Relaxed structures from a DFT study of the etch step (*N)2(*NH)Si(NH2) + HF(g) + NH3(g) → (*N)2(*NH)SiF + NH3(g) + NH3(g) (HF replacing NH2, with NH3 as the proton's relay) on β-Si3N4(0001) with 6.0 NH2 and 6.0 NH per nm²

They can include metastable forms and reference structures, such as a clean host or a free molecule. Learned potentials proposed many of the starting structures, and made any amorphous part.

A slab (FH49N70Si45), relaxed in r2SCAN+rVV10 with the first 60 atoms held:
165
Lattice="13.1581 0 0 -6.5791 11.3953 0 0 0 25" pbc="T T F"
H 10.907 0.976 6
H 6.859 1.361 6
H 1.971 1.461 6
H 4.328 4.775 6
H 0.28 5.159 6
H 8.55 5.26 6
H -2.251 8.573 6
H 6.859 8.958 6
H 1.971 9.058 6
H 4.546 1.866 6.36
H -0.657 2.727 6.36
H 9.269 3.005 6.359
H -2.033 5.664 6.36
H 5.922 6.525 6.36
H 2.689 6.803 6.359
H 4.546 9.463 6.36
H -0.657 10.323 6.36
H -3.89 10.602 6.359
N 8.772 0 7.197
Si 10.487 0.212 7.197
Si 7.731 1.379 7.197
Si 1.52 2.207 7.197
N -0.203 2.392 7.197
N 4.609 2.426 7.197
N 8.752 2.779 7.197
N 2.193 3.798 7.197
Si 3.908 4.011 7.197
Si 1.152 5.177 7.197
Si 8.099 6.006 7.197
N -1.97 6.225 7.197
N 6.376 6.191 7.197
N 2.173 6.577 7.197
N -4.386 7.597 7.197
Si -2.672 7.809 7.197
Si 7.731 8.975 7.197
Si 1.52 9.804 7.197
N -0.203 9.989 7.197
N 4.609 10.023 7.197
N -4.406 10.375 7.197
N 4.386 0 8.649
N 10.985 1.02 8.649
N 1.97 1.372 8.649
N 6.783 1.406 8.649
Si 5.059 1.591 8.649
Si -1.152 2.42 8.649
Si 9.251 3.586 8.649
N -2.193 3.799 8.649
N 4.406 4.818 8.649
N 0.203 5.205 8.649
N 8.549 5.171 8.649
Si -1.52 5.389 8.649
Si 5.427 6.218 8.649
Si 2.672 7.384 8.649
N 4.386 7.597 8.649
N -2.173 8.617 8.649
N 1.97 8.969 8.649
N 6.782 9.003 8.649
Si 5.059 9.188 8.649
Si -1.152 10.017 8.649
Si -3.908 11.183 8.649
Si 10.494 0.199 10.101
Si 7.741 1.388 10.1
Si 1.506 2.207 10.103
N -0.22 2.39 10.094
N 4.616 2.414 10.095
N 8.759 2.792 10.094
N 2.191 3.797 10.127
Si 3.912 4.001 10.104
Si 1.159 5.188 10.102
Si 8.084 6.007 10.102
N -1.963 6.211 10.094
N 6.36 6.189 10.096
N 2.181 6.591 10.094
N -4.387 7.598 10.131
Si -2.666 7.797 10.101
Si 7.739 8.989 10.102
Si 1.507 9.803 10.102
N -0.219 9.989 10.095
N 4.619 10.01 10.095
N -4.396 10.39 10.096
N 2.195 11.394 10.129
Si 5.079 1.588 11.549
N 10.987 1.003 11.556
N 1.947 1.375 11.561
N 6.798 1.412 11.554
Si -1.166 2.409 11.553
Si 9.245 3.603 11.554
N 10.963 3.798 11.647
N 4.406 4.8 11.558
N 0.214 5.219 11.556
N 8.531 5.176 11.556
Si -1.504 5.385 11.554
Si 5.415 6.202 11.559
Si 2.671 7.399 11.555
N 4.389 7.597 11.646
N -2.169 8.599 11.556
N 1.953 8.973 11.556
N 6.797 9.022 11.558
Si 5.076 9.183 11.556
Si -1.162 10.004 11.556
Si -3.912 11.2 11.559
N 4.388 0.002 11.654
N -0.161 2.421 12.935
N 4.582 2.47 12.927
N 8.752 2.725 12.936
N -2.02 6.246 12.937
N 6.42 6.208 12.94
N 2.181 6.524 12.934
N -0.156 10.015 12.938
N 4.56 10.049 12.937
N -4.39 10.315 12.945
Si 10.474 0.225 13.018
Si 7.725 1.363 13.016
Si 1.533 2.222 13.022
Si 3.897 4.036 13.034
Si 1.145 5.166 13.02
Si 8.114 6.005 13.021
Si -2.682 7.818 13.016
Si 7.723 8.957 13.022
Si 1.539 9.801 13.021
N 2.193 3.801 13.163
N 8.772 7.595 13.183
N 2.19 11.394 13.186
H 9.504 2.689 13.624
H -0.506 3.091 13.621
H -2.432 5.615 13.622
H 2.936 6.476 13.618
H 6.069 6.866 13.635
H 4.143 9.415 13.619
H -3.606 10.213 13.591
H -0.505 10.68 13.626
H 4.366 1.834 13.684
H 1.899 0.385 14.446
N 10.926 1.123 14.43
N 6.73 1.315 14.438
N 0.165 5.135 14.447
N 8.68 5.175 14.429
N -2.239 8.724 14.424
N 6.721 8.89 14.426
N 2.101 8.973 14.427
N 1.906 1.397 14.502
N 4.301 4.9 14.457
H -0.493 5.9 14.513
H 11.916 1.288 14.552
H 6.18 2.141 14.631
H 8.355 4.228 14.566
H 1.81 8.017 14.569
H -1.255 8.913 14.555
H 6.054 9.636 14.56
H 5.259 5.126 14.671
H 2.701 1.727 15.032
H 10.51 0.768 15.281
H 7.239 1.034 15.265
H 3.73 4.73 15.277
H 0.764 5.113 15.27
H 8.606 5.713 15.282
H -2.663 8.388 15.278
H 7.211 8.674 15.283
H 2.06 9.505 15.285
H 0.681 2.148 15.913
H -0.456 3.315 16.164
N 0.319 2.824 16.599
H 1.426 3.761 16.744
F 2.195 4.441 16.709
H -0.015 2.335 17.419

A slab (FH49N70Si45), relaxed in r2SCAN+rVV10 with the first 60 atoms held:
165
Lattice="13.1581 0 0 -6.5791 11.3953 0 0 0 25" pbc="T T F"
H 10.907 0.976 6
H 6.859 1.361 6
H 1.971 1.461 6
H 4.328 4.775 6
H 0.28 5.159 6
H 8.55 5.26 6
H -2.251 8.573 6
H 6.859 8.958 6
H 1.971 9.058 6
H 4.546 1.866 6.36
H -0.657 2.727 6.36
H 9.269 3.005 6.359
H -2.033 5.664 6.36
H 5.922 6.525 6.36
H 2.689 6.803 6.359
H 4.546 9.463 6.36
H -0.657 10.323 6.36
H -3.89 10.602 6.359
N 8.772 0 7.197
Si 10.487 0.212 7.197
Si 7.731 1.379 7.197
Si 1.52 2.207 7.197
N -0.203 2.392 7.197
N 4.609 2.426 7.197
N 8.752 2.779 7.197
N 2.193 3.798 7.197
Si 3.908 4.011 7.197
Si 1.152 5.177 7.197
Si 8.099 6.006 7.197
N -1.97 6.225 7.197
N 6.376 6.191 7.197
N 2.173 6.577 7.197
N -4.386 7.597 7.197
Si -2.672 7.809 7.197
Si 7.731 8.975 7.197
Si 1.52 9.804 7.197
N -0.203 9.989 7.197
N 4.609 10.023 7.197
N -4.406 10.375 7.197
N 4.386 0 8.649
N 10.985 1.02 8.649
N 1.97 1.372 8.649
N 6.783 1.406 8.649
Si 5.059 1.591 8.649
Si -1.152 2.42 8.649
Si 9.251 3.586 8.649
N -2.193 3.799 8.649
N 4.406 4.818 8.649
N 0.203 5.205 8.649
N 8.549 5.171 8.649
Si -1.52 5.389 8.649
Si 5.427 6.218 8.649
Si 2.672 7.384 8.649
N 4.386 7.597 8.649
N -2.173 8.617 8.649
N 1.97 8.969 8.649
N 6.782 9.003 8.649
Si 5.059 9.188 8.649
Si -1.152 10.017 8.649
Si -3.908 11.183 8.649
Si 10.488 0.199 10.099
Si 7.737 1.388 10.103
Si 1.511 2.208 10.103
N -0.217 2.392 10.096
N 4.618 2.413 10.098
N 8.757 2.791 10.095
N 2.194 3.799 10.123
Si 3.914 4 10.102
Si 1.16 5.187 10.102
Si 8.084 6.008 10.1
N -1.959 6.21 10.097
N 6.36 6.192 10.093
N 2.178 6.592 10.096
N -4.385 7.598 10.131
Si -2.663 7.796 10.102
Si 7.74 8.989 10.101
Si 1.505 9.802 10.102
N -0.219 9.987 10.095
N 4.617 10.011 10.094
N -4.397 10.39 10.095
N 2.19 11.392 10.128
Si -1.173 2.408 11.544
N 10.97 1.008 11.553
N 1.962 1.383 11.556
N 6.797 1.413 11.559
Si 5.076 1.586 11.558
Si 9.242 3.604 11.553
N 10.96 3.799 11.649
N 4.405 4.806 11.554
N 0.221 5.206 11.559
N 8.53 5.177 11.554
Si -1.497 5.383 11.558
Si 5.413 6.208 11.552
Si 2.664 7.398 11.561
N 4.384 7.599 11.648
N -2.165 8.597 11.556
N 1.952 8.974 11.559
N 6.796 9.02 11.555
Si 5.075 9.184 11.554
Si -1.162 10.003 11.556
Si -3.911 11.204 11.555
N -2.19 11.393 11.651
N -0.161 2.388 12.914
N 4.578 2.465 12.934
N 8.743 2.732 12.938
N -2.018 6.248 12.937
N 6.427 6.239 12.927
N 2.171 6.523 12.944
N -0.157 10.014 12.94
N 4.565 10.053 12.936
N -4.396 10.316 12.935
Si 10.47 0.224 13.013
Si 7.715 1.37 13.029
Si 1.531 2.201 13.034
Si 3.901 4.032 13.026
Si 1.158 5.152 13.028
Si 8.117 6.011 13.015
Si -2.678 7.823 13.019
Si 7.727 8.958 13.016
Si 1.538 9.806 13.023
N 8.767 0.006 13.187
N 2.196 3.782 13.17
N -4.381 7.598 13.184
H 9.472 2.745 13.646
H -2.429 5.623 13.629
H 2.921 6.473 13.635
H 6.094 6.927 13.602
H 4.143 9.421 13.616
H -3.633 10.256 13.61
H -0.507 10.685 13.623
H 4.424 1.868 13.736
H -0.672 2.624 13.753
H 1.643 0.373 14.445
N 4.358 4.95 14.412
H 5.336 5.21 14.417
N 8.664 5.176 14.432
N -2.238 8.725 14.426
N 6.725 8.889 14.422
N 2.108 8.982 14.428
N 10.949 1.087 14.451
N 6.738 1.3 14.451
N 1.815 1.369 14.518
N 0.284 5.273 14.524
H -0.33 6.082 14.526
H 8.291 4.249 14.581
H 1.824 8.024 14.577
H -1.26 8.931 14.567
H 6.041 9.618 14.554
H 11.919 0.988 14.721
H 6.143 2.069 14.721
H -0.302 4.478 14.751
H 2.7 1.518 14.991
H 10.361 0.859 15.243
H 7.195 0.909 15.262
H 4.145 4.453 15.269
H 8.582 5.73 15.274
H -2.677 8.414 15.281
H 7.211 8.674 15.281
H 2.078 9.517 15.284
H 1.632 4.358 16.034
F 4.065 2.535 16.212
H 1.313 2.773 16.233
H 3.163 3.016 16.446
N 1.861 3.545 16.612
H 1.57 3.732 17.563

A slab (FH49N70Si45), relaxed in r2SCAN+rVV10 with the first 60 atoms held:
165
Lattice="13.1581 0 0 -6.5791 11.3953 0 0 0 25" pbc="T T F"
H 10.907 0.976 6
H 6.859 1.361 6
H 1.971 1.461 6
H 4.328 4.775 6
H 0.28 5.159 6
H 8.55 5.26 6
H -2.251 8.573 6
H 6.859 8.958 6
H 1.971 9.058 6
H 4.546 1.866 6.36
H -0.657 2.727 6.36
H 9.269 3.005 6.359
H -2.033 5.664 6.36
H 5.922 6.525 6.36
H 2.689 6.803 6.359
H 4.546 9.463 6.36
H -0.657 10.323 6.36
H -3.89 10.602 6.359
N 8.772 0 7.197
Si 10.487 0.212 7.197
Si 7.731 1.379 7.197
Si 1.52 2.207 7.197
N -0.203 2.392 7.197
N 4.609 2.426 7.197
N 8.752 2.779 7.197
N 2.193 3.798 7.197
Si 3.908 4.011 7.197
Si 1.152 5.177 7.197
Si 8.099 6.006 7.197
N -1.97 6.225 7.197
N 6.376 6.191 7.197
N 2.173 6.577 7.197
N -4.386 7.597 7.197
Si -2.672 7.809 7.197
Si 7.731 8.975 7.197
Si 1.52 9.804 7.197
N -0.203 9.989 7.197
N 4.609 10.023 7.197
N -4.406 10.375 7.197
N 4.386 0 8.649
N 10.985 1.02 8.649
N 1.97 1.372 8.649
N 6.783 1.406 8.649
Si 5.059 1.591 8.649
Si -1.152 2.42 8.649
Si 9.251 3.586 8.649
N -2.193 3.799 8.649
N 4.406 4.818 8.649
N 0.203 5.205 8.649
N 8.549 5.171 8.649
Si -1.52 5.389 8.649
Si 5.427 6.218 8.649
Si 2.672 7.384 8.649
N 4.386 7.597 8.649
N -2.173 8.617 8.649
N 1.97 8.969 8.649
N 6.782 9.003 8.649
Si 5.059 9.188 8.649
Si -1.152 10.017 8.649
Si -3.908 11.183 8.649
N 8.775 0 10.132
Si 10.497 0.2 10.105
Si 7.739 1.388 10.101
Si 1.504 2.208 10.099
N -0.222 2.392 10.096
N 4.619 2.414 10.094
N 8.76 2.792 10.095
N 2.191 3.798 10.122
Si 3.91 3.997 10.099
Si 1.159 5.188 10.103
Si 8.087 6.011 10.099
N -1.964 6.211 10.095
N 6.361 6.192 10.095
N 2.18 6.592 10.096
N -4.387 7.599 10.13
Si -2.665 7.798 10.102
Si 7.736 8.989 10.106
Si 1.507 9.805 10.102
N -0.218 9.988 10.095
N 4.62 10.008 10.097
N -4.398 10.387 10.091
N 1.952 1.373 11.547
Si 9.246 3.608 11.549
Si 5.409 6.203 11.549
Si -3.907 11.199 11.547
N 4.39 0.002 11.644
N 10.994 0.999 11.564
N 6.797 1.415 11.555
Si 5.077 1.59 11.557
Si -1.161 2.408 11.56
N 4.402 4.804 11.551
N 0.217 5.217 11.556
N 8.537 5.183 11.554
Si -1.5 5.388 11.558
Si 2.661 7.399 11.561
N -2.17 8.599 11.556
N 1.954 8.976 11.557
N 6.798 9.016 11.567
Si 5.078 9.182 11.56
Si -1.164 10.004 11.556
N -2.194 3.799 11.657
N 4.384 7.595 11.658
N -0.155 2.426 12.947
N 4.573 2.457 12.94
N 8.728 2.736 12.927
N 6.422 6.194 12.93
N -2.011 6.259 12.937
N 2.155 6.531 12.945
N -0.16 10.008 12.939
N 4.556 10.043 12.944
N -4.393 10.318 12.921
Si 10.471 0.221 13.028
Si 7.716 1.361 13.022
Si 1.549 2.202 13.015
Si 3.893 4.024 13.015
Si 1.14 5.157 13.029
Si 8.119 6.009 13.018
Si -2.681 7.828 13.024
Si 7.734 8.967 13.037
Si 1.533 9.805 13.021
N 8.767 0.002 13.184
N 2.191 3.797 13.156
N 8.77 7.594 13.189
H 4.131 1.832 13.617
H -0.44 3.182 13.576
H -2.38 5.624 13.641
H 2.901 6.503 13.639
H 4.093 9.415 13.603
H -3.651 10.296 13.619
H -0.51 10.673 13.627
H 9.406 2.846 13.67
H 5.999 6.747 13.666
N 6.734 1.296 14.435
N 2.147 1.373 14.4
H 11.795 1.597 14.394
N 4.322 4.917 14.438
N 0.154 5.046 14.432
N 8.646 5.175 14.443
N -2.249 8.727 14.432
N 2.107 8.982 14.429
H 1.849 0.413 14.495
N 10.98 1 14.491
N 6.844 9.061 14.513
H 5.968 9.564 14.486
H 6.031 2.001 14.592
H 8.217 4.285 14.649
H 5.306 4.995 14.648
H 1.777 8.042 14.597
H -1.272 8.908 14.604
H -0.5 5.774 14.666
H 10.265 1.449 15.044
H 6.793 8.25 15.11
H 0.509 4.552 15.241
H 7.174 0.982 15.286
H 1.972 1.89 15.256
H 3.806 4.615 15.255
H 8.699 5.755 15.269
H -2.741 8.468 15.275
H 2.097 9.537 15.273
H 12.183 0.339 16.048
H -6.099 11.048 16.297
N -0.161 0.347 16.672
H 0.374 1.734 16.7
F 0.729 2.69 16.685
H 12.703 0.025 17.587

A slab (FH49N70Si45), relaxed in r2SCAN+rVV10 with the first 60 atoms held:
165
Lattice="13.1581 0 0 -6.5791 11.3953 0 0 0 25" pbc="T T F"
H 10.907 0.976 6
H 6.859 1.361 6
H 1.971 1.461 6
H 4.328 4.775 6
H 0.28 5.159 6
H 8.55 5.26 6
H -2.251 8.573 6
H 6.859 8.958 6
H 1.971 9.058 6
H 4.546 1.866 6.36
H -0.657 2.727 6.36
H 9.269 3.005 6.359
H -2.033 5.664 6.36
H 5.922 6.525 6.36
H 2.689 6.803 6.359
H 4.546 9.463 6.36
H -0.657 10.323 6.36
H -3.89 10.602 6.359
N 8.772 0 7.197
Si 10.487 0.212 7.197
Si 7.731 1.379 7.197
Si 1.52 2.207 7.197
N -0.203 2.392 7.197
N 4.609 2.426 7.197
N 8.752 2.779 7.197
N 2.193 3.798 7.197
Si 3.908 4.011 7.197
Si 1.152 5.177 7.197
Si 8.099 6.006 7.197
N -1.97 6.225 7.197
N 6.376 6.191 7.197
N 2.173 6.577 7.197
N -4.386 7.597 7.197
Si -2.672 7.809 7.197
Si 7.731 8.975 7.197
Si 1.52 9.804 7.197
N -0.203 9.989 7.197
N 4.609 10.023 7.197
N -4.406 10.375 7.197
N 4.386 0 8.649
N 10.985 1.02 8.649
N 1.97 1.372 8.649
N 6.783 1.406 8.649
Si 5.059 1.591 8.649
Si -1.152 2.42 8.649
Si 9.251 3.586 8.649
N -2.193 3.799 8.649
N 4.406 4.818 8.649
N 0.203 5.205 8.649
N 8.549 5.171 8.649
Si -1.52 5.389 8.649
Si 5.427 6.218 8.649
Si 2.672 7.384 8.649
N 4.386 7.597 8.649
N -2.173 8.617 8.649
N 1.97 8.969 8.649
N 6.782 9.003 8.649
Si 5.059 9.188 8.649
Si -1.152 10.017 8.649
Si -3.908 11.183 8.649
Si 10.493 0.199 10.099
Si 7.742 1.387 10.099
Si 1.507 2.207 10.103
N -0.218 2.391 10.093
N 4.615 2.414 10.095
N 8.759 2.793 10.095
N 2.192 3.798 10.131
Si 3.912 4.001 10.101
Si 1.159 5.189 10.102
Si 8.084 6.006 10.102
N -1.96 6.212 10.095
N 6.359 6.189 10.095
N 2.181 6.59 10.095
N -4.387 7.597 10.129
Si -2.667 7.797 10.101
Si 7.737 8.988 10.105
Si 1.506 9.803 10.102
N -0.22 9.988 10.095
N 4.619 10.01 10.095
N -4.398 10.391 10.097
N 2.194 11.393 10.125
N 10.983 1.008 11.549
Si 5.081 1.583 11.547
Si -1.167 2.409 11.55
N 1.953 1.379 11.562
N 6.798 1.409 11.552
Si 9.246 3.602 11.557
N -2.194 3.801 11.648
N 4.406 4.803 11.556
N 0.217 5.215 11.558
N 8.531 5.175 11.556
Si -1.503 5.387 11.558
Si 5.415 6.208 11.557
Si 2.666 7.402 11.557
N 4.386 7.597 11.65
N -2.172 8.6 11.555
N 1.949 8.972 11.555
N 6.796 9.018 11.56
Si 5.076 9.186 11.559
Si -1.162 10.002 11.557
Si -3.912 11.2 11.56
N 4.388 -0.001 11.656
N -0.158 2.426 12.929
N 4.587 2.469 12.925
N 8.752 2.723 12.938
N 6.42 6.216 12.94
N -2.012 6.253 12.941
N 2.168 6.525 12.939
N -0.157 10.004 12.939
N 4.569 10.059 12.933
N -4.399 10.322 12.948
Si 10.47 0.229 13.011
Si 7.727 1.358 13.014
Si 1.532 2.22 13.025
Si 3.902 4.032 13.023
Si 1.145 5.16 13.021
Si 8.116 6.009 13.018
Si -2.686 7.822 13.017
Si 7.713 8.963 13.033
Si 1.54 9.798 13.025
N 2.202 3.799 13.186
N 8.769 7.599 13.179
N 2.187 11.389 13.172
H 9.506 2.668 13.624
H -0.503 3.095 13.616
H -2.427 5.621 13.624
H 2.915 6.505 13.63
H 6.084 6.905 13.615
H -3.619 10.224 13.6
H -0.512 10.654 13.637
H 4.433 1.84 13.702
H 4.22 9.432 13.655
H 1.82 0.377 14.42
N 10.922 1.135 14.413
N 6.735 1.316 14.442
H 11.92 1.307 14.424
N 4.348 4.912 14.435
N 0.148 5.079 14.433
N 8.683 5.179 14.425
N -2.249 8.731 14.425
N 6.731 8.878 14.445
N 2.097 8.982 14.433
N 1.88 1.388 14.511
H 8.386 4.223 14.557
H 5.316 5.155 14.582
H -0.505 5.834 14.588
H 1.793 8.041 14.626
H -1.266 8.905 14.576
H 6.239 2.17 14.658
H 6.106 9.629 14.702
H 2.745 1.629 14.975
H 10.684 0.618 15.254
H 7.259 1.011 15.253
H 3.868 4.684 15.291
H 0.645 4.833 15.278
H 8.616 5.711 15.282
H -2.702 8.417 15.273
H 7.217 8.549 15.268
H 2.225 9.531 15.269
H 0.528 1.567 15.994
H -0.862 2.247 16.569
F 5.267 10.675 16.646
H 12.321 0.165 16.724
N -0.174 1.523 16.749
H 0.287 1.749 17.622

A slab (FH49N70Si45), relaxed in r2SCAN+rVV10 with the first 60 atoms held:
165
Lattice="13.1581 0 0 -6.5791 11.3953 0 0 0 25" pbc="T T F"
H 10.907 0.976 6
H 6.859 1.361 6
H 1.971 1.461 6
H 4.328 4.775 6
H 0.28 5.159 6
H 8.55 5.26 6
H -2.251 8.573 6
H 6.859 8.958 6
H 1.971 9.058 6
H 4.546 1.866 6.36
H -0.657 2.727 6.36
H 9.269 3.005 6.359
H -2.033 5.664 6.36
H 5.922 6.525 6.36
H 2.689 6.803 6.359
H 4.546 9.463 6.36
H -0.657 10.323 6.36
H -3.89 10.602 6.359
N 8.772 0 7.197
Si 10.487 0.212 7.197
Si 7.731 1.379 7.197
Si 1.52 2.207 7.197
N -0.203 2.392 7.197
N 4.609 2.426 7.197
N 8.752 2.779 7.197
N 2.193 3.798 7.197
Si 3.908 4.011 7.197
Si 1.152 5.177 7.197
Si 8.099 6.006 7.197
N -1.97 6.225 7.197
N 6.376 6.191 7.197
N 2.173 6.577 7.197
N -4.386 7.597 7.197
Si -2.672 7.809 7.197
Si 7.731 8.975 7.197
Si 1.52 9.804 7.197
N -0.203 9.989 7.197
N 4.609 10.023 7.197
N -4.406 10.375 7.197
N 4.386 0 8.649
N 10.985 1.02 8.649
N 1.97 1.372 8.649
N 6.783 1.406 8.649
Si 5.059 1.591 8.649
Si -1.152 2.42 8.649
Si 9.251 3.586 8.649
N -2.193 3.799 8.649
N 4.406 4.818 8.649
N 0.203 5.205 8.649
N 8.549 5.171 8.649
Si -1.52 5.389 8.649
Si 5.427 6.218 8.649
Si 2.672 7.384 8.649
N 4.386 7.597 8.649
N -2.173 8.617 8.649
N 1.97 8.969 8.649
N 6.782 9.003 8.649
Si 5.059 9.188 8.649
Si -1.152 10.017 8.649
Si -3.908 11.183 8.649
N 8.772 -0.001 10.125
Si 10.491 0.2 10.102
Si 7.74 1.388 10.099
Si 1.508 2.211 10.094
N -0.218 2.388 10.096
N 4.614 2.414 10.096
N 8.758 2.794 10.095
N 2.191 3.8 10.124
Si 3.911 4.004 10.104
Si 1.157 5.191 10.107
Si 8.083 6.007 10.101
N -1.96 6.209 10.097
N 6.359 6.192 10.096
N 2.18 6.593 10.095
N -4.386 7.598 10.13
Si -2.664 7.794 10.101
Si 7.738 8.987 10.103
Si 1.508 9.804 10.101
N -0.218 9.987 10.093
N 4.619 10.011 10.095
N -4.396 10.389 10.096
N 1.966 1.378 11.547
Si 5.078 1.584 11.547
N 10.976 1.005 11.557
N 6.797 1.408 11.553
Si -1.171 2.404 11.55
Si 9.244 3.606 11.554
N 4.4 4.807 11.556
N 0.22 5.217 11.564
N 8.532 5.179 11.556
Si -1.496 5.383 11.56
Si 5.412 6.207 11.558
Si 2.668 7.402 11.558
N -2.169 8.599 11.555
N 1.955 8.977 11.555
N 6.798 9.026 11.56
Si 5.076 9.189 11.56
Si -1.159 10 11.553
Si -3.905 11.197 11.554
N -2.188 11.391 11.649
N -2.194 3.797 11.652
N 4.387 7.602 11.65
N -0.154 2.383 12.922
N 4.574 2.467 12.919
N 8.743 2.734 12.937
N -2.022 6.246 12.941
N 6.421 6.217 12.936
N 2.166 6.535 12.937
N -0.155 10.012 12.936
N 4.57 10.06 12.942
Si 10.478 0.234 13.031
Si 7.727 1.364 13.012
Si 1.54 2.239 12.982
Si 3.906 4.04 13.037
Si 1.145 5.171 13.047
Si 8.114 6.013 13.018
Si -2.681 7.819 13.017
Si 7.722 8.965 13.024
Si 1.542 9.803 13.022
N -4.393 10.331 12.952
N 8.768 0.001 13.181
N 2.198 3.802 13.16
N -4.386 7.604 13.181
H 9.502 2.686 13.617
H -2.458 5.617 13.614
H 2.899 6.518 13.644
H 6.067 6.871 13.633
H 4.169 9.426 13.633
H -3.606 10.22 13.594
H -0.522 10.652 13.635
H 4.594 1.889 13.747
H -0.574 2.869 13.706
H 1.756 0.386 14.391
N 10.871 1.133 14.448
N 6.737 1.339 14.446
N 8.684 5.186 14.425
N -2.238 8.727 14.424
N 6.727 8.901 14.433
N 2.095 8.979 14.432
N 1.863 1.395 14.503
N 4.337 4.883 14.457
N 0.268 5.221 14.52
H 8.382 4.233 14.563
H 5.304 5.113 14.625
H -0.547 5.816 14.553
H 1.769 8.038 14.602
H -1.25 8.887 14.565
H 6.067 9.65 14.582
H 6.314 2.22 14.708
H 11.814 1.325 14.754
H 2.769 1.582 14.915
H 0.132 4.374 15.059
H 10.288 0.927 15.246
H 7.226 0.956 15.245
H 3.825 4.637 15.305
H 8.626 5.719 15.282
H -2.668 8.385 15.273
H 7.218 8.668 15.285
H 2.101 9.529 15.279
H 0.901 1.928 15.373
F 0.153 2.4 15.954
H 1.847 5.074 16.321
N 2.383 4.365 16.817
H 1.74 3.584 16.916
H 2.563 4.722 17.748

A slab (FH49N70Si45), relaxed in r2SCAN+rVV10 with the first 60 atoms held:
165
Lattice="13.1581 0 0 -6.5791 11.3953 0 0 0 25" pbc="T T F"
H 10.907 0.976 6
H 6.859 1.361 6
H 1.971 1.461 6
H 4.328 4.775 6
H 0.28 5.159 6
H 8.55 5.26 6
H -2.251 8.573 6
H 6.859 8.958 6
H 1.971 9.058 6
H 4.546 1.866 6.36
H -0.657 2.727 6.36
H 9.269 3.005 6.359
H -2.033 5.664 6.36
H 5.922 6.525 6.36
H 2.689 6.803 6.359
H 4.546 9.463 6.36
H -0.657 10.323 6.36
H -3.89 10.602 6.359
N 8.772 0 7.197
Si 10.487 0.212 7.197
Si 7.731 1.379 7.197
Si 1.52 2.207 7.197
N -0.203 2.392 7.197
N 4.609 2.426 7.197
N 8.752 2.779 7.197
N 2.193 3.798 7.197
Si 3.908 4.011 7.197
Si 1.152 5.177 7.197
Si 8.099 6.006 7.197
N -1.97 6.225 7.197
N 6.376 6.191 7.197
N 2.173 6.577 7.197
N -4.386 7.597 7.197
Si -2.672 7.809 7.197
Si 7.731 8.975 7.197
Si 1.52 9.804 7.197
N -0.203 9.989 7.197
N 4.609 10.023 7.197
N -4.406 10.375 7.197
N 4.386 0 8.649
N 10.985 1.02 8.649
N 1.97 1.372 8.649
N 6.783 1.406 8.649
Si 5.059 1.591 8.649
Si -1.152 2.42 8.649
Si 9.251 3.586 8.649
N -2.193 3.799 8.649
N 4.406 4.818 8.649
N 0.203 5.205 8.649
N 8.549 5.171 8.649
Si -1.52 5.389 8.649
Si 5.427 6.218 8.649
Si 2.672 7.384 8.649
N 4.386 7.597 8.649
N -2.173 8.617 8.649
N 1.97 8.969 8.649
N 6.782 9.003 8.649
Si 5.059 9.188 8.649
Si -1.152 10.017 8.649
Si -3.908 11.183 8.649
N 8.774 0.001 10.129
Si 10.495 0.202 10.102
Si 7.739 1.389 10.101
Si 1.506 2.208 10.102
N -0.219 2.392 10.095
N 4.617 2.413 10.094
N 8.759 2.792 10.093
N 2.192 3.798 10.13
Si 3.913 4 10.103
Si 1.157 5.187 10.104
Si 8.083 6.006 10.101
N -1.963 6.211 10.092
N 6.359 6.19 10.095
N 2.18 6.59 10.099
N -4.386 7.597 10.131
Si -2.666 7.797 10.101
Si 7.739 8.988 10.102
Si 1.508 9.807 10.103
N -0.218 9.988 10.095
N 4.619 10.012 10.094
N -4.398 10.391 10.095
N 4.387 -0.001 11.649
N 10.994 1.004 11.556
N 1.951 1.379 11.559
N 6.796 1.415 11.554
Si 5.077 1.586 11.553
Si -1.162 2.411 11.558
Si 9.242 3.6 11.555
N 10.961 3.796 11.647
N 4.406 4.802 11.556
N 0.212 5.213 11.56
N 8.527 5.173 11.555
Si -1.509 5.382 11.551
Si 5.412 6.206 11.555
Si 2.672 7.407 11.555
N 4.39 7.602 11.646
N -2.166 8.596 11.556
N 1.96 8.981 11.558
N 6.797 9.02 11.556
Si 5.078 9.187 11.554
Si -1.162 10.003 11.556
Si -3.911 11.201 11.557
N -0.152 2.434 12.939
N 4.573 2.454 12.932
N 8.75 2.724 12.937
N -2.047 6.235 12.931
N 6.419 6.223 12.935
N 2.17 6.531 12.929
N -0.157 10.008 12.938
N 4.568 10.053 12.938
N -4.4 10.317 12.937
Si 10.477 0.228 13.017
Si 7.722 1.36 13.019
Si 1.543 2.219 13.021
Si 3.903 4.02 13.028
Si 1.142 5.171 13.027
Si 8.111 6.009 13.016
Si -2.686 7.822 13.017
Si 7.722 8.959 13.019
Si 1.537 9.804 13.027
N 8.775 0.001 13.179
N 2.196 3.811 13.184
N 8.769 7.596 13.184
H 4.178 1.821 13.627
H 9.508 2.679 13.618
H -0.503 3.079 13.645
H -2.517 5.605 13.583
H 6.081 6.892 13.626
H 4.159 9.415 13.619
H -3.641 10.268 13.616
H -0.503 10.673 13.629
H 2.697 6.771 13.758
H -0.652 5.794 14.326
N 10.918 1.131 14.425
N 6.724 1.287 14.428
N 2.101 1.36 14.411
N 0.147 5.178 14.447
N 8.673 5.173 14.421
N -2.236 8.716 14.427
N 6.721 8.89 14.427
N 2.096 9.006 14.449
H 1.799 0.403 14.521
N 4.464 4.69 14.524
H 5.464 4.86 14.504
H 11.899 1.32 14.571
H 6.066 2.036 14.588
H 8.373 4.218 14.552
H -1.253 8.906 14.558
H 6.059 9.64 14.567
H 1.725 8.123 14.766
H 4.025 5.542 14.856
H 0.676 5.528 15.24
H 2.241 9.616 15.241
H 10.469 0.828 15.278
H 7.211 1.033 15.276
H 2.108 1.858 15.287
H 8.617 5.703 15.279
H -2.658 8.375 15.279
H 7.214 8.667 15.281
H 3.196 3.852 15.994
H 1.55 3.737 16.159
F 2.43 6.519 16.17
H 2.406 5.531 16.457
N 2.397 4.089 16.593
H 2.506 3.677 17.51
